Relaxed structures from a DFT study of W substituting for Al at the Σ3 (112)[1-10] symmetric tilt grain boundary in CsCl-type IrAl

They can include metastable forms and reference structures, such as a clean host or a free molecule. Learned potentials proposed many of the starting structures, and made any amorphous part.

A slab (Al79Ir80W), relaxed in r2SCAN with the first 24 atoms held:
160
Lattice="8.4672 5.1851 0 -8.4672 5.1851 0 0 0 36.31" pbc="T T F"
Al -0.002 0.932 17.431
Ir -4.236 3.514 17.407
Ir -0.002 3.514 17.407
Ir 4.231 3.514 17.407
Al -4.236 6.117 17.431
Al -0.002 6.117 17.431
Al 4.231 6.117 17.431
Ir -0.002 8.699 17.407
Ir -2.119 1.817 18.763
Ir 2.114 1.817 18.763
Al -6.353 4.407 18.77
Al -2.119 4.407 18.77
Al 2.114 4.407 18.77
Al 6.348 4.407 18.77
Ir -2.119 7.002 18.763
Ir 2.114 7.002 18.763
Al -0.002 0.924 20.101
Ir -4.236 3.503 20.126
Ir -0.002 3.503 20.126
Ir 4.231 3.503 20.126
Al -4.236 6.109 20.101
Al -0.002 6.109 20.101
Al 4.231 6.109 20.101
Ir -0.002 8.688 20.126
Al -6.384 5.928 6.493
W -2.119 5.914 6.493
Al 2.146 5.929 6.494
Al 6.349 5.947 6.451
Ir -2.116 3.387 6.638
Ir -2.122 8.497 6.571
Ir 2.184 3.327 6.657
Ir 2.046 8.513 6.657
Al -4.289 4.231 7.444
Al 0.053 4.232 7.448
Al 4.268 4.289 7.502
Al -0.041 9.473 7.496
Ir -4.189 6.784 7.621
Ir -0.051 6.785 7.622
Ir -0.018 1.633 7.677
Ir 4.25 6.819 7.676
Al -2.119 2.546 8.933
Al 2.086 2.572 8.931
Ir -2.119 5.155 8.942
Al -2.12 7.79 8.907
Al 2.142 7.757 8.931
Ir -6.342 5.168 8.953
Ir 2.102 5.17 8.954
Ir 6.349 5.165 8.957
Al -0.004 0.871 10.073
Ir 4.22 3.465 10.135
Al -4.238 6.061 10.073
Al -0.001 6.062 10.074
Al 4.233 6.055 10.073
Ir 0.008 8.651 10.135
Ir -4.219 3.479 10.154
Ir -0.021 3.48 10.154
Al -6.351 4.33 11.347
Al 2.113 4.33 11.347
Al 6.347 4.331 11.343
Ir -2.12 1.738 11.385
Ir 2.109 1.735 11.365
Al -2.119 4.325 11.384
Ir -2.12 6.915 11.355
Ir 2.118 6.92 11.365
Al 4.231 2.621 12.547
Al -0.003 7.806 12.547
Ir -0.002 0.028 12.583
Al -4.235 2.619 12.555
Al -0.004 2.619 12.556
Ir -4.239 5.217 12.586
Ir -0.001 5.217 12.587
Ir 4.229 5.212 12.582
Ir -2.12 3.49 13.811
Ir 2.113 3.484 13.794
Al -6.356 6.076 13.803
Al -2.12 6.079 13.802
Al 2.116 6.076 13.803
Al 6.348 6.075 13.806
Ir -2.119 8.67 13.79
Ir 2.115 8.669 13.793
Ir -0.003 1.77 15
Al -4.237 4.364 15.02
Al -0.002 4.364 15.02
Al 4.231 4.362 15.016
Ir -4.237 6.956 14.996
Ir -0.002 6.956 14.997
Ir 4.231 6.955 14.999
Al -0.003 9.547 15.016
Ir -6.353 5.23 16.246
Ir 2.114 5.23 16.247
Ir 6.348 5.23 16.247
Al -2.119 2.632 16.277
Al 2.115 2.632 16.271
Ir -2.119 5.234 16.251
Al -2.119 7.818 16.271
Al 2.114 7.817 16.271
Al -2.119 2.627 21.268
Al 2.114 2.627 21.269
Ir -6.353 5.228 21.278
Ir -2.119 5.228 21.278
Ir 2.114 5.228 21.278
Ir 6.348 5.228 21.278
Al -2.119 7.812 21.269
Al 2.115 7.812 21.269
Ir -0.003 1.754 22.534
Al -4.237 4.35 22.512
Al -0.003 4.35 22.512
Al 4.23 4.35 22.512
Ir -4.237 6.939 22.534
Ir -0.003 6.94 22.534
Ir 4.23 6.939 22.534
Al -0.003 9.535 22.512
Ir -2.121 3.487 23.723
Ir 2.112 3.487 23.723
Al -6.354 6.07 23.748
Al -2.12 6.07 23.748
Al 2.114 6.07 23.748
Al 6.347 6.07 23.748
Ir -2.121 8.672 23.723
Ir 2.112 8.672 23.723
Ir -0.004 0.002 24.944
Ir -4.238 5.187 24.944
Ir -0.004 5.187 24.944
Ir 4.229 5.187 24.944
Al -4.237 2.6 24.966
Al -0.003 2.6 24.966
Al 4.23 2.6 24.966
Al -0.003 7.785 24.966
Ir -2.121 1.741 26.157
Ir 2.113 1.741 26.157
Al -6.354 4.329 26.24
Al -2.12 4.329 26.24
Al 2.113 4.329 26.24
Al 6.347 4.329 26.24
Ir -2.121 6.926 26.157
Ir 2.113 6.926 26.157
Al -0.003 0.839 27.388
Ir -4.237 3.436 27.35
Ir -0.004 3.436 27.35
Ir 4.23 3.436 27.35
Al -4.236 6.024 27.388
Al -0.003 6.024 27.388
Al 4.231 6.024 27.388
Ir -0.004 8.621 27.35
Ir -6.35 5.107 28.638
Ir -2.116 5.107 28.638
Ir 2.117 5.107 28.638
Ir 6.351 5.107 28.639
Al -2.119 2.564 28.803
Al 2.115 2.564 28.803
Al -2.119 7.749 28.803
Al 2.115 7.749 28.803
Ir -0.001 1.634 29.659
Ir -4.234 6.819 29.659
Ir -0.001 6.819 29.659
Ir 4.233 6.819 29.659
Al -4.233 4.23 29.812
Al 0.001 4.23 29.812
Al 4.234 4.23 29.812
Al 0.001 9.415 29.812
